Relaxed structures from a DFT study of an adlayer of atomic Si on Rh(111)

They can include metastable forms and reference structures, such as a clean host or a free molecule. Learned potentials proposed many of the starting structures, and made any amorphous part.

A slab (Rh64Si8), relaxed in rev-vdW-DF2 with the first 32 atoms held:
72
Lattice="10.7803 0 0 -5.3901 9.336 0 0 0 22.5" pbc="T T F"
Rh 0 1.556 6
Rh 2.695 1.556 6
Rh 5.39 1.556 6
Rh 8.085 1.556 6
Rh -1.347 3.89 6
Rh 1.347 3.89 6
Rh 4.043 3.89 6
Rh 6.738 3.89 6
Rh -2.695 6.224 6
Rh 0 6.224 6
Rh 2.695 6.224 6
Rh 5.39 6.224 6
Rh -4.043 8.558 6
Rh -1.348 8.558 6
Rh 1.348 8.558 6
Rh 4.043 8.558 6
Rh 1.347 0.778 8.2
Rh 4.043 0.778 8.2
Rh 6.738 0.778 8.2
Rh 9.433 0.778 8.2
Rh 0 3.112 8.2
Rh 2.695 3.112 8.2
Rh 5.39 3.112 8.2
Rh 8.085 3.112 8.2
Rh -1.347 5.446 8.2
Rh 1.347 5.446 8.2
Rh 4.043 5.446 8.2
Rh 6.738 5.446 8.2
Rh -2.695 7.78 8.2
Rh 0 7.78 8.2
Rh 2.695 7.78 8.2
Rh 5.39 7.78 8.2
Rh 5.393 0.002 10.373
Rh -1.337 2.334 10.359
Rh 1.342 2.325 10.352
Rh 4.033 2.339 10.358
Rh 6.743 2.341 10.382
Rh 0.008 4.669 10.378
Rh 2.694 4.664 10.382
Rh 5.386 4.667 10.358
Rh 8.08 4.66 10.362
Rh -4.045 7.011 10.367
Rh -1.358 7.001 10.357
Rh 1.349 6.992 10.363
Rh 4.051 7.007 10.359
Rh -5.389 9.333 10.37
Rh -2.693 9.329 10.367
Rh 2.684 9.33 10.377
Rh 0.016 1.561 12.605
Rh 2.671 1.581 12.61
Rh 5.405 1.566 12.641
Rh -1.342 3.9 12.61
Rh 1.343 3.9 12.613
Rh 4.049 3.909 12.615
Rh 6.698 3.918 12.606
Rh -2.718 6.241 12.612
Rh 0.022 6.241 12.644
Rh 2.683 6.231 12.649
Rh 5.408 6.212 12.59
Rh -4.085 8.566 12.612
Rh -1.341 8.56 12.634
Rh 1.345 8.582 12.609
Rh 4.047 8.594 12.598
Rh 8.073 1.55 12.653
Si 4.158 7.069 14.331
Si 6.719 0.712 14.421
Si -1.262 2.32 14.389
Si 4.042 2.409 14.392
Si 8.007 4.646 14.393
Si 1.358 5.375 14.416
Si -1.346 6.986 14.436
Si -2.803 9.334 14.394

A slab (Rh64Si10), relaxed in rev-vdW-DF2 with the first 32 atoms held:
74
Lattice="10.7803 0 0 -5.3901 9.336 0 0 0 22.5" pbc="T T F"
Rh 0 1.556 6
Rh 2.695 1.556 6
Rh 5.39 1.556 6
Rh 8.085 1.556 6
Rh -1.347 3.89 6
Rh 1.347 3.89 6
Rh 4.043 3.89 6
Rh 6.738 3.89 6
Rh -2.695 6.224 6
Rh 0 6.224 6
Rh 2.695 6.224 6
Rh 5.39 6.224 6
Rh -4.043 8.558 6
Rh -1.348 8.558 6
Rh 1.348 8.558 6
Rh 4.043 8.558 6
Rh 1.347 0.778 8.2
Rh 4.043 0.778 8.2
Rh 6.738 0.778 8.2
Rh 9.433 0.778 8.2
Rh 0 3.112 8.2
Rh 2.695 3.112 8.2
Rh 5.39 3.112 8.2
Rh 8.085 3.112 8.2
Rh -1.347 5.446 8.2
Rh 1.347 5.446 8.2
Rh 4.043 5.446 8.2
Rh 6.738 5.446 8.2
Rh -2.695 7.78 8.2
Rh 0 7.78 8.2
Rh 2.695 7.78 8.2
Rh 5.39 7.78 8.2
Rh 2.696 0.002 10.364
Rh 5.385 0.008 10.362
Rh 8.082 0.004 10.366
Rh 10.774 0.006 10.354
Rh -1.342 2.337 10.387
Rh 1.343 2.34 10.351
Rh 4.034 2.332 10.363
Rh 6.739 2.335 10.352
Rh -0.01 4.677 10.385
Rh 2.686 4.67 10.369
Rh 5.39 4.671 10.354
Rh 8.077 4.662 10.388
Rh -1.353 6.999 10.352
Rh 1.342 7.001 10.352
Rh 4.04 7.005 10.363
Rh 6.735 7 10.367
Rh 0.021 1.55 12.58
Rh 2.653 1.57 12.636
Rh 5.405 1.584 12.637
Rh 8.062 1.566 12.62
Rh 1.342 3.88 12.635
Rh 4.053 3.904 12.623
Rh 6.695 3.877 12.583
Rh -2.694 6.242 12.634
Rh 2.665 6.238 12.615
Rh 5.384 6.21 12.63
Rh -0.015 6.264 12.578
Rh -1.349 8.533 12.629
Rh 1.336 8.54 12.625
Rh -4.072 8.579 12.612
Rh 4.049 8.573 12.626
Rh -1.359 3.899 12.83
Si 9.558 2.082 14.45
Si 4.038 2.366 14.449
Si -2.727 9.321 14.444
Si 0.013 9.321 14.447
Si 2.735 4.686 14.482
Si 7.784 4.683 14.453
Si 0.149 4.923 14.452
Si 4.032 7.003 14.475
Si 6.705 7.049 14.485
Si 2.674 9.3 14.481

A slab (Rh64Si10), relaxed in rev-vdW-DF2 with the first 32 atoms held:
74
Lattice="10.7803 0 0 -5.3901 9.336 0 0 0 22.5" pbc="T T F"
Rh 0 1.556 6
Rh 2.695 1.556 6
Rh 5.39 1.556 6
Rh 8.085 1.556 6
Rh -1.347 3.89 6
Rh 1.347 3.89 6
Rh 4.043 3.89 6
Rh 6.738 3.89 6
Rh -2.695 6.224 6
Rh 0 6.224 6
Rh 2.695 6.224 6
Rh 5.39 6.224 6
Rh -4.043 8.558 6
Rh -1.348 8.558 6
Rh 1.348 8.558 6
Rh 4.043 8.558 6
Rh 1.347 0.778 8.2
Rh 4.043 0.778 8.2
Rh 6.738 0.778 8.2
Rh 9.433 0.778 8.2
Rh 0 3.112 8.2
Rh 2.695 3.112 8.2
Rh 5.39 3.112 8.2
Rh 8.085 3.112 8.2
Rh -1.347 5.446 8.2
Rh 1.347 5.446 8.2
Rh 4.043 5.446 8.2
Rh 6.738 5.446 8.2
Rh -2.695 7.78 8.2
Rh 0 7.78 8.2
Rh 2.695 7.78 8.2
Rh 5.39 7.78 8.2
Rh 2.694 0.006 10.378
Rh 10.773 0.005 10.366
Rh 1.337 2.344 10.364
Rh 4.051 2.339 10.366
Rh 6.743 2.347 10.366
Rh 9.427 2.337 10.362
Rh -2.691 4.672 10.35
Rh -0.004 4.67 10.364
Rh 2.685 4.678 10.353
Rh 5.394 4.663 10.374
Rh -1.359 6.995 10.361
Rh 1.343 7.006 10.358
Rh 4.041 7.002 10.368
Rh 6.734 6.997 10.354
Rh -0.002 9.329 10.356
Rh 2.687 9.33 10.368
Rh 2.674 1.549 12.643
Rh 0.017 1.556 12.64
Rh 5.377 1.565 12.626
Rh 8.063 1.564 12.648
Rh -1.385 3.891 12.627
Rh 1.347 3.89 12.639
Rh 4.04 3.884 12.636
Rh 6.728 3.882 12.617
Rh -2.714 6.2 12.626
Rh -0.003 6.239 12.623
Rh 2.667 6.237 12.609
Rh 5.393 6.213 12.645
Rh -4.058 8.57 12.606
Rh 1.318 8.557 12.597
Rh 4.032 8.561 12.631
Rh -1.328 8.573 12.659
Si 9.433 2.323 14.449
Si 5.436 3.175 14.437
Si -4.042 7.046 14.446
Si 2.575 9.273 14.424
Si 1.306 0.729 14.464
Si 4.056 0.794 14.475
Si -0.023 4.686 14.472
Si 2.728 4.677 14.455
Si -1.345 6.999 14.461
Si 4.011 7.005 14.467

A slab (Rh64Si10), relaxed in rev-vdW-DF2 with the first 32 atoms held:
74
Lattice="10.7803 0 0 -5.3901 9.336 0 0 0 22.5" pbc="T T F"
Rh 0 1.556 6
Rh 2.695 1.556 6
Rh 5.39 1.556 6
Rh 8.085 1.556 6
Rh -1.347 3.89 6
Rh 1.347 3.89 6
Rh 4.043 3.89 6
Rh 6.738 3.89 6
Rh -2.695 6.224 6
Rh 0 6.224 6
Rh 2.695 6.224 6
Rh 5.39 6.224 6
Rh -4.043 8.558 6
Rh -1.348 8.558 6
Rh 1.348 8.558 6
Rh 4.043 8.558 6
Rh 1.347 0.778 8.2
Rh 4.043 0.778 8.2
Rh 6.738 0.778 8.2
Rh 9.433 0.778 8.2
Rh 0 3.112 8.2
Rh 2.695 3.112 8.2
Rh 5.39 3.112 8.2
Rh 8.085 3.112 8.2
Rh -1.347 5.446 8.2
Rh 1.347 5.446 8.2
Rh 4.043 5.446 8.2
Rh 6.738 5.446 8.2
Rh -2.695 7.78 8.2
Rh 0 7.78 8.2
Rh 2.695 7.78 8.2
Rh 5.39 7.78 8.2
Rh -0.004 0.006 10.354
Rh 5.387 0.002 10.356
Rh -1.34 2.333 10.384
Rh 1.346 2.342 10.352
Rh 4.046 2.327 10.364
Rh 6.737 2.339 10.351
Rh -0.013 4.667 10.373
Rh 2.688 4.667 10.356
Rh 5.391 4.672 10.354
Rh 8.078 4.666 10.397
Rh -1.359 6.995 10.365
Rh 1.346 7.004 10.352
Rh 4.039 7.005 10.368
Rh 6.736 7.003 10.379
Rh -2.698 9.332 10.362
Rh 2.689 9.331 10.372
Rh 0.027 1.552 12.579
Rh 2.669 1.574 12.631
Rh 5.412 1.558 12.608
Rh 8.045 1.562 12.618
Rh 1.348 3.881 12.621
Rh 4.053 3.898 12.615
Rh 6.692 3.875 12.579
Rh 0.02 6.246 12.593
Rh 2.67 6.242 12.609
Rh 5.371 6.212 12.626
Rh -4.074 8.589 12.624
Rh -1.329 8.587 12.603
Rh 1.307 8.562 12.609
Rh 4.045 8.584 12.637
Rh -1.352 3.872 12.793
Rh -2.707 6.226 12.751
Si 2.683 0.037 14.444
Si 9.532 2.037 14.445
Si 4.155 2.329 14.422
Si 2.548 9.292 14.434
Si 7.804 4.54 14.491
Si 2.753 4.68 14.469
Si 0.14 4.785 14.501
Si 3.987 7.032 14.475
Si -1.151 7.124 14.463
Si 6.593 7.098 14.506

A slab (Rh64Si10), relaxed in rev-vdW-DF2 with the first 32 atoms held:
74
Lattice="10.7803 0 0 -5.3901 9.336 0 0 0 22.5" pbc="T T F"
Rh 0 1.556 6
Rh 2.695 1.556 6
Rh 5.39 1.556 6
Rh 8.085 1.556 6
Rh -1.347 3.89 6
Rh 1.347 3.89 6
Rh 4.043 3.89 6
Rh 6.738 3.89 6
Rh -2.695 6.224 6
Rh 0 6.224 6
Rh 2.695 6.224 6
Rh 5.39 6.224 6
Rh -4.043 8.558 6
Rh -1.348 8.558 6
Rh 1.348 8.558 6
Rh 4.043 8.558 6
Rh 1.347 0.778 8.2
Rh 4.043 0.778 8.2
Rh 6.738 0.778 8.2
Rh 9.433 0.778 8.2
Rh 0 3.112 8.2
Rh 2.695 3.112 8.2
Rh 5.39 3.112 8.2
Rh 8.085 3.112 8.2
Rh -1.347 5.446 8.2
Rh 1.347 5.446 8.2
Rh 4.043 5.446 8.2
Rh 6.738 5.446 8.2
Rh -2.695 7.78 8.2
Rh 0 7.78 8.2
Rh 2.695 7.78 8.2
Rh 5.39 7.78 8.2
Rh 2.697 9.332 10.349
Rh -0.005 0.007 10.354
Rh 2.681 0.003 10.359
Rh 1.341 2.33 10.369
Rh 4.048 2.335 10.37
Rh 6.731 2.337 10.383
Rh 9.432 2.329 10.36
Rh -2.687 4.67 10.366
Rh 0.007 4.665 10.359
Rh 2.689 4.67 10.359
Rh 5.381 4.679 10.364
Rh -1.344 7 10.383
Rh 1.35 7.002 10.364
Rh 4.038 7.003 10.364
Rh 6.727 7.013 10.351
Rh -0.002 9.324 10.351
Rh -0.03 1.562 12.598
Rh 2.694 1.562 12.638
Rh 5.37 1.561 12.602
Rh -1.357 3.901 12.626
Rh 1.33 3.906 12.644
Rh 4.063 3.893 12.627
Rh 6.718 3.885 12.644
Rh -2.713 6.221 12.621
Rh 2.676 6.224 12.633
Rh 5.39 6.235 12.639
Rh -4.067 8.584 12.603
Rh 1.325 8.558 12.609
Rh 4.039 8.583 12.621
Rh 8.094 1.571 12.668
Rh -0.015 6.23 12.673
Rh -1.334 8.581 12.651
Si 1.219 2.279 14.423
Si 5.322 3.012 14.432
Si 2.721 4.649 14.448
Si 2.66 9.325 14.449
Si 2.695 0.006 14.455
Si 8.058 3.115 14.487
Si -1.423 5.462 14.469
Si -4.01 7.03 14.451
Si 4.038 7.034 14.472
Si 0.031 7.865 14.474

A slab (Rh64Si12), relaxed in rev-vdW-DF2 with the first 32 atoms held:
76
Lattice="10.7803 0 0 -5.3901 9.336 0 0 0 22.5" pbc="T T F"
Rh 0 1.556 6
Rh 2.695 1.556 6
Rh 5.39 1.556 6
Rh 8.085 1.556 6
Rh -1.347 3.89 6
Rh 1.347 3.89 6
Rh 4.043 3.89 6
Rh 6.738 3.89 6
Rh -2.695 6.224 6
Rh 0 6.224 6
Rh 2.695 6.224 6
Rh 5.39 6.224 6
Rh -4.043 8.558 6
Rh -1.348 8.558 6
Rh 1.348 8.558 6
Rh 4.043 8.558 6
Rh 1.347 0.778 8.2
Rh 4.043 0.778 8.2
Rh 6.738 0.778 8.2
Rh 9.433 0.778 8.2
Rh 0 3.112 8.2
Rh 2.695 3.112 8.2
Rh 5.39 3.112 8.2
Rh 8.085 3.112 8.2
Rh -1.347 5.446 8.2
Rh 1.347 5.446 8.2
Rh 4.043 5.446 8.2
Rh 6.738 5.446 8.2
Rh -2.695 7.78 8.2
Rh 0 7.78 8.2
Rh 2.695 7.78 8.2
Rh 5.39 7.78 8.2
Rh 10.773 0.005 10.344
Rh 1.34 2.338 10.344
Rh 1.339 7.007 10.348
Rh 2.694 0.001 10.365
Rh 5.389 0.005 10.373
Rh 8.08 0.009 10.376
Rh -1.347 2.334 10.397
Rh 4.042 2.334 10.367
Rh 6.739 2.336 10.381
Rh -0.01 4.668 10.376
Rh 2.69 4.669 10.354
Rh 5.39 4.668 10.351
Rh 8.084 4.666 10.381
Rh -4.042 7.003 10.367
Rh -1.352 7 10.373
Rh 4.039 7.006 10.354
Rh 0.019 1.545 12.589
Rh 2.653 1.585 12.611
Rh 1.343 3.874 12.609
Rh 4.042 3.915 12.609
Rh 6.694 3.916 12.599
Rh 0.022 6.234 12.606
Rh 2.669 6.239 12.592
Rh 5.368 6.212 12.608
Rh 1.351 8.534 12.608
Rh -4.09 8.578 12.611
Rh 4.054 8.57 12.608
Rh 5.362 1.561 12.704
Rh -2.713 6.247 12.703
Rh -1.364 8.568 12.676
Rh 8.073 1.565 12.752
Rh -1.362 3.897 12.754
Si 2.525 0.096 14.468
Si -1.097 2.188 14.509
Si 3.903 2.436 14.519
Si 0.134 4.712 14.512
Si 2.71 4.721 14.479
Si -1.183 6.964 14.541
Si 4.004 6.963 14.479
Si 6.577 7.068 14.521
Si 0.119 9.215 14.542
Si 2.728 9.199 14.514
Si 6.612 2.486 14.554
Si 7.887 4.703 14.556

A slab (Rh64Si12), relaxed in rev-vdW-DF2 with the first 32 atoms held:
76
Lattice="10.7803 0 0 -5.3901 9.336 0 0 0 22.5" pbc="T T F"
Rh 0 1.556 6
Rh 2.695 1.556 6
Rh 5.39 1.556 6
Rh 8.085 1.556 6
Rh -1.347 3.89 6
Rh 1.347 3.89 6
Rh 4.043 3.89 6
Rh 6.738 3.89 6
Rh -2.695 6.224 6
Rh 0 6.224 6
Rh 2.695 6.224 6
Rh 5.39 6.224 6
Rh -4.043 8.558 6
Rh -1.348 8.558 6
Rh 1.348 8.558 6
Rh 4.043 8.558 6
Rh 1.347 0.778 8.2
Rh 4.043 0.778 8.2
Rh 6.738 0.778 8.2
Rh 9.433 0.778 8.2
Rh 0 3.112 8.2
Rh 2.695 3.112 8.2
Rh 5.39 3.112 8.2
Rh 8.085 3.112 8.2
Rh -1.347 5.446 8.2
Rh 1.347 5.446 8.2
Rh 4.043 5.446 8.2
Rh 6.738 5.446 8.2
Rh -2.695 7.78 8.2
Rh 0 7.78 8.2
Rh 2.695 7.78 8.2
Rh 5.39 7.78 8.2
Rh 1.343 2.334 10.341
Rh 1.345 7.008 10.349
Rh -0.004 0.006 10.359
Rh 2.69 0.004 10.358
Rh 5.388 0.013 10.384
Rh 8.077 0.01 10.374
Rh 4.047 2.333 10.38
Rh 6.731 2.319 10.383
Rh 9.42 2.332 10.377
Rh -0.008 4.673 10.359
Rh 2.691 4.668 10.357
Rh 5.383 4.672 10.36
Rh 8.08 4.674 10.361
Rh -1.344 7.007 10.36
Rh 4.031 7.007 10.359
Rh 6.733 7.002 10.381
Rh 0.01 1.585 12.599
Rh 2.666 1.582 12.588
Rh -1.357 3.907 12.607
Rh 1.338 3.879 12.6
Rh 4.033 3.906 12.617
Rh 6.731 3.922 12.565
Rh 0.014 6.237 12.615
Rh 2.667 6.234 12.599
Rh 1.339 8.531 12.595
Rh -4.052 8.563 12.615
Rh -2.713 6.218 12.677
Rh 5.396 6.216 12.684
Rh -1.369 8.549 12.654
Rh 4.051 8.544 12.656
Rh 8.084 1.554 12.777
Rh 5.388 1.567 12.851
Si 0.047 0.108 14.485
Si 2.622 0.102 14.479
Si -1.207 2.421 14.519
Si 3.844 2.412 14.52
Si 0.047 4.668 14.485
Si 2.627 4.674 14.484
Si 6.737 5.392 14.475
Si -1.322 6.861 14.527
Si 3.994 6.854 14.52
Si 2.633 9.103 14.545
Si 6.798 2.639 14.566
Si 0.06 9.085 14.558

A slab (Rh64Si12), relaxed in rev-vdW-DF2 with the first 32 atoms held:
76
Lattice="10.7803 0 0 -5.3901 9.336 0 0 0 22.5" pbc="T T F"
Rh 0 1.556 6
Rh 2.695 1.556 6
Rh 5.39 1.556 6
Rh 8.085 1.556 6
Rh -1.347 3.89 6
Rh 1.347 3.89 6
Rh 4.043 3.89 6
Rh 6.738 3.89 6
Rh -2.695 6.224 6
Rh 0 6.224 6
Rh 2.695 6.224 6
Rh 5.39 6.224 6
Rh -4.043 8.558 6
Rh -1.348 8.558 6
Rh 1.348 8.558 6
Rh 4.043 8.558 6
Rh 1.347 0.778 8.2
Rh 4.043 0.778 8.2
Rh 6.738 0.778 8.2
Rh 9.433 0.778 8.2
Rh 0 3.112 8.2
Rh 2.695 3.112 8.2
Rh 5.39 3.112 8.2
Rh 8.085 3.112 8.2
Rh -1.347 5.446 8.2
Rh 1.347 5.446 8.2
Rh 4.043 5.446 8.2
Rh 6.738 5.446 8.2
Rh -2.695 7.78 8.2
Rh 0 7.78 8.2
Rh 2.695 7.78 8.2
Rh 5.39 7.78 8.2
Rh 0 0.003 10.359
Rh 2.685 0.004 10.365
Rh 5.391 0.004 10.373
Rh 8.076 0.001 10.365
Rh -1.347 2.338 10.373
Rh 1.338 2.335 10.365
Rh 4.043 2.337 10.359
Rh 6.728 2.338 10.365
Rh -2.695 4.671 10.36
Rh -0.01 4.672 10.365
Rh 2.696 4.672 10.373
Rh 5.381 4.669 10.365
Rh -4.042 7.006 10.373
Rh -1.357 7.003 10.365
Rh 1.348 7.005 10.359
Rh 4.033 7.006 10.365
Rh -0.008 1.536 12.638
Rh 2.702 1.573 12.607
Rh 5.359 1.571 12.629
Rh -1.379 3.905 12.629
Rh 4.035 3.87 12.639
Rh 6.745 3.908 12.607
Rh -2.703 6.204 12.639
Rh 0.007 6.241 12.607
Rh 2.664 6.239 12.628
Rh 1.34 8.538 12.638
Rh -4.074 8.573 12.628
Rh 4.05 8.575 12.607
Rh 8.076 1.563 12.674
Rh 1.339 3.897 12.675
Rh 5.381 6.231 12.674
Rh -1.357 8.565 12.675
Si 5.443 0.033 14.511
Si 2.616 0.063 14.5
Si 1.364 2.257 14.509
Si -1.296 2.366 14.512
Si 6.66 2.397 14.501
Si 5.408 4.592 14.51
Si -0.078 4.731 14.501
Si 2.747 4.702 14.511
Si -1.33 6.926 14.51
Si -3.991 7.035 14.512
Si 3.964 7.066 14.501
Si 2.713 9.26 14.51

A slab (Rh64Si12), relaxed in rev-vdW-DF2 with the first 32 atoms held:
76
Lattice="10.7803 0 0 -5.3901 9.336 0 0 0 22.5" pbc="T T F"
Rh 0 1.556 6
Rh 2.695 1.556 6
Rh 5.39 1.556 6
Rh 8.085 1.556 6
Rh -1.347 3.89 6
Rh 1.347 3.89 6
Rh 4.043 3.89 6
Rh 6.738 3.89 6
Rh -2.695 6.224 6
Rh 0 6.224 6
Rh 2.695 6.224 6
Rh 5.39 6.224 6
Rh -4.043 8.558 6
Rh -1.348 8.558 6
Rh 1.348 8.558 6
Rh 4.043 8.558 6
Rh 1.347 0.778 8.2
Rh 4.043 0.778 8.2
Rh 6.738 0.778 8.2
Rh 9.433 0.778 8.2
Rh 0 3.112 8.2
Rh 2.695 3.112 8.2
Rh 5.39 3.112 8.2
Rh 8.085 3.112 8.2
Rh -1.347 5.446 8.2
Rh 1.347 5.446 8.2
Rh 4.043 5.446 8.2
Rh 6.738 5.446 8.2
Rh -2.695 7.78 8.2
Rh 0 7.78 8.2
Rh 2.695 7.78 8.2
Rh 5.39 7.78 8.2
Rh -1.354 2.346 10.36
Rh 1.341 2.345 10.36
Rh 4.036 2.346 10.36
Rh 6.731 2.346 10.36
Rh -2.698 4.677 10.356
Rh -0.003 4.677 10.356
Rh 2.692 4.677 10.356
Rh 5.387 4.677 10.356
Rh -4.047 7.018 10.364
Rh -1.352 7.018 10.364
Rh 1.343 7.018 10.364
Rh 4.038 7.018 10.364
Rh -2.699 9.322 10.376
Rh -0.004 9.322 10.377
Rh 2.691 9.322 10.376
Rh 5.386 9.322 10.377
Rh -0.007 1.569 12.56
Rh 2.688 1.569 12.56
Rh 5.383 1.569 12.56
Rh 8.078 1.569 12.56
Rh -2.702 6.189 12.583
Rh -0.007 6.189 12.583
Rh 2.689 6.189 12.583
Rh 5.384 6.189 12.583
Rh -1.354 3.888 12.703
Rh 1.342 3.888 12.702
Rh 4.037 3.888 12.702
Rh 6.732 3.887 12.701
Rh -4.047 8.554 12.782
Rh -1.352 8.554 12.78
Rh 1.343 8.554 12.783
Rh 4.038 8.554 12.78
Si -0.005 2.991 14.493
Si 2.689 2.991 14.493
Si 5.385 2.991 14.493
Si 8.079 2.991 14.493
Si -1.353 6.733 14.475
Si 1.341 6.732 14.476
Si 4.038 6.733 14.475
Si 6.731 6.732 14.476
Si -0.002 0.251 14.555
Si 2.695 0.25 14.555
Si 5.389 0.251 14.555
Si 8.085 0.251 14.555

A slab (Rh64Si14), relaxed in rev-vdW-DF2 with the first 32 atoms held:
78
Lattice="10.7803 0 0 -5.3901 9.336 0 0 0 22.5" pbc="T T F"
Rh 0 1.556 6
Rh 2.695 1.556 6
Rh 5.39 1.556 6
Rh 8.085 1.556 6
Rh -1.347 3.89 6
Rh 1.347 3.89 6
Rh 4.043 3.89 6
Rh 6.738 3.89 6
Rh -2.695 6.224 6
Rh 0 6.224 6
Rh 2.695 6.224 6
Rh 5.39 6.224 6
Rh -4.043 8.558 6
Rh -1.348 8.558 6
Rh 1.348 8.558 6
Rh 4.043 8.558 6
Rh 1.347 0.778 8.2
Rh 4.043 0.778 8.2
Rh 6.738 0.778 8.2
Rh 9.433 0.778 8.2
Rh 0 3.112 8.2
Rh 2.695 3.112 8.2
Rh 5.39 3.112 8.2
Rh 8.085 3.112 8.2
Rh -1.347 5.446 8.2
Rh 1.347 5.446 8.2
Rh 4.043 5.446 8.2
Rh 6.738 5.446 8.2
Rh -2.695 7.78 8.2
Rh 0 7.78 8.2
Rh 2.695 7.78 8.2
Rh 5.39 7.78 8.2
Rh 10.776 0.004 10.349
Rh 2.688 0.002 10.357
Rh 5.386 0.002 10.377
Rh 8.073 0.004 10.361
Rh -1.354 2.347 10.378
Rh 1.337 2.34 10.355
Rh 4.044 2.341 10.376
Rh 6.728 2.341 10.368
Rh -2.692 4.676 10.394
Rh -0.013 4.671 10.372
Rh 2.69 4.672 10.376
Rh 5.385 4.668 10.368
Rh -4.041 6.999 10.377
Rh -1.357 7.003 10.372
Rh 1.343 7.005 10.352
Rh 4.033 7.004 10.359
Rh -0.008 1.524 12.597
Rh 2.69 1.56 12.615
Rh 8.074 1.553 12.637
Rh 6.741 3.896 12.64
Rh 0.026 6.242 12.581
Rh 2.668 6.245 12.616
Rh 5.379 6.219 12.642
Rh 1.349 8.529 12.625
Rh -4.081 8.572 12.596
Rh -1.363 8.569 12.648
Rh 4.058 8.571 12.589
Rh 5.385 1.553 12.692
Rh 1.347 3.879 12.65
Rh 4.036 3.892 12.696
Rh -1.336 3.886 12.772
Rh -2.694 6.236 12.755
Si 1.276 2.233 14.519
Si 9.48 2.156 14.547
Si 0.11 4.82 14.545
Si 2.672 4.797 14.549
Si -1.158 7.023 14.543
Si 3.991 7.075 14.497
Si 6.619 7.118 14.548
Si -2.82 9.329 14.515
Si 2.73 9.258 14.499
Si 4.017 2.317 14.612
Si 6.73 2.363 14.58
Si 5.423 4.649 14.589
Si 8.07 4.678 14.638
Si 0.096 9.243 14.556

A slab (Rh64Si14), relaxed in rev-vdW-DF2 with the first 32 atoms held:
78
Lattice="10.7803 0 0 -5.3901 9.336 0 0 0 22.5" pbc="T T F"
Rh 0 1.556 6
Rh 2.695 1.556 6
Rh 5.39 1.556 6
Rh 8.085 1.556 6
Rh -1.347 3.89 6
Rh 1.347 3.89 6
Rh 4.043 3.89 6
Rh 6.738 3.89 6
Rh -2.695 6.224 6
Rh 0 6.224 6
Rh 2.695 6.224 6
Rh 5.39 6.224 6
Rh -4.043 8.558 6
Rh -1.348 8.558 6
Rh 1.348 8.558 6
Rh 4.043 8.558 6
Rh 1.347 0.778 8.2
Rh 4.043 0.778 8.2
Rh 6.738 0.778 8.2
Rh 9.433 0.778 8.2
Rh 0 3.112 8.2
Rh 2.695 3.112 8.2
Rh 5.39 3.112 8.2
Rh 8.085 3.112 8.2
Rh -1.347 5.446 8.2
Rh 1.347 5.446 8.2
Rh 4.043 5.446 8.2
Rh 6.738 5.446 8.2
Rh -2.695 7.78 8.2
Rh 0 7.78 8.2
Rh 2.695 7.78 8.2
Rh 5.39 7.78 8.2
Rh 5.376 0.01 10.34
Rh 8.079 0.019 10.346
Rh 2.69 4.667 10.35
Rh 0.005 0.016 10.352
Rh 2.682 0.01 10.357
Rh 1.341 2.331 10.395
Rh 4.031 2.328 10.37
Rh 6.736 2.34 10.363
Rh 9.427 2.336 10.371
Rh -0.002 4.684 10.37
Rh 5.386 4.68 10.368
Rh 8.076 4.679 10.363
Rh -1.354 6.982 10.383
Rh 1.34 7.004 10.414
Rh 4.049 6.99 10.376
Rh 6.723 7.004 10.387
Rh -1.346 3.928 12.549
Rh 4.05 3.912 12.541
Rh -1.334 8.535 12.501
Rh 4.011 8.546 12.491
Rh 5.398 1.552 12.627
Rh 1.342 3.936 12.553
Rh 6.727 3.919 12.582
Rh -4.042 8.571 12.596
Rh 1.352 8.579 12.623
Rh 8.079 1.564 12.667
Rh 2.709 6.24 12.73
Rh -2.702 6.258 12.733
Rh -0.016 1.562 12.795
Rh 2.699 1.569 12.825
Rh -0.015 6.221 12.974
Rh 5.394 6.239 12.965
Si 2.763 7.973 14.449
Si 4.177 2.449 14.514
Si 6.727 2.386 14.452
Si -1.431 2.515 14.514
Si 1.314 2.594 14.543
Si -0.037 8.24 14.465
Si 5.104 9.131 14.471
Si -2.301 9.258 14.545
Si -1.712 5.091 14.576
Si 1.701 5.128 14.603
Si 4.117 5.01 14.66
Si -3.926 7.442 14.725
Si 6.634 4.998 14.787
Si -0.016 6.24 15.769
